Relaxed crystal structures

Er3GaS6 (Pnnm), relaxed in r2SCAN:
{"group": "Pnnm", "cell": {"a": 13.202, "b": 16.014, "c": 3.758}, "sites": [["Er", "4g", 0.2483, 0.1063, 0], ["Er", "4g", 0.3103, 0.8562, 0], ["Er", "4g", 0.4621, 0.2774, 0], ["Ga", "2a", 0, 0, 0], ["Ga", "2c", 0, 0.5, 0], ["S", "4g", 0.1133, 0.2531, 0], ["S", "4g", 0.1083, 0.8891, 0], ["S", "4g", 0.1803, 0.7157, 0], ["S", "4g", 0.1843, 0.4822, 0], ["S", "4g", 0.4058, 0.5817, 0], ["S", "4g", 0.4817, 0.1004, 0]]}

Sm3InS6 (Cmc21), relaxed in r2SCAN:
{"group": "Cmc2_1", "cell": {"a": 10.915, "b": 13.605, "c": 6.697}, "sites": [["Sm", "4a", 0, 0.0972, 0], ["Sm", "8b", 0.1862, 0.4009, 0.087], ["In", "4a", 0, 0.2997, 0.6145], ["S", "4a", 0, 0.2798, 0.2533], ["S", "4a", 0, 0.4657, 0.7775], ["S", "8b", 0.1706, 0.2304, 0.8122], ["S", "8b", 0.1622, 0.0295, 0.2921]]}

Er3InS6 (Cmc21), relaxed in r2SCAN:
{"group": "Cmc2_1", "cell": {"a": 10.604, "b": 13.245, "c": 6.535}, "sites": [["Er", "4a", 0, 0.0953, 0], ["Er", "8b", 0.1864, 0.4013, 0.0882], ["In", "4a", 0, 0.2978, 0.6127], ["S", "4a", 0, 0.28, 0.2435], ["S", "4a", 0, 0.4665, 0.7852], ["S", "8b", 0.1729, 0.2268, 0.82], ["S", "8b", 0.1628, 0.032, 0.292]]}

Sm3GaS6 (Pnnm), relaxed in r2SCAN:
{"group": "Pnnm", "cell": {"a": 13.505, "b": 16.353, "c": 3.878}, "sites": [["Sm", "4g", 0.2477, 0.1056, 0], ["Sm", "4g", 0.3112, 0.8564, 0], ["Sm", "4g", 0.461, 0.2794, 0], ["Ga", "2a", 0, 0, 0], ["Ga", "2c", 0, 0.5, 0], ["S", "4g", 0.1122, 0.2523, 0], ["S", "4g", 0.1082, 0.8932, 0], ["S", "4g", 0.1798, 0.7168, 0], ["S", "4g", 0.1803, 0.4833, 0], ["S", "4g", 0.4073, 0.5786, 0], ["S", "4g", 0.4806, 0.0988, 0]]}

Er3InS6 (Pnnm), relaxed in r2SCAN:
{"group": "Pnnm", "cell": {"a": 13.376, "b": 16.372, "c": 3.804}, "sites": [["Er", "4g", 0.2493, 0.1075, 0], ["Er", "4g", 0.3102, 0.854, 0], ["Er", "4g", 0.4614, 0.2751, 0], ["In", "2a", 0, 0, 0], ["In", "2c", 0, 0.5, 0], ["S", "4g", 0.113, 0.2541, 0], ["S", "4g", 0.1115, 0.8811, 0], ["S", "4g", 0.1821, 0.7127, 0], ["S", "4g", 0.1933, 0.479, 0], ["S", "4g", 0.4031, 0.5876, 0], ["S", "4g", 0.4802, 0.1055, 0]]}
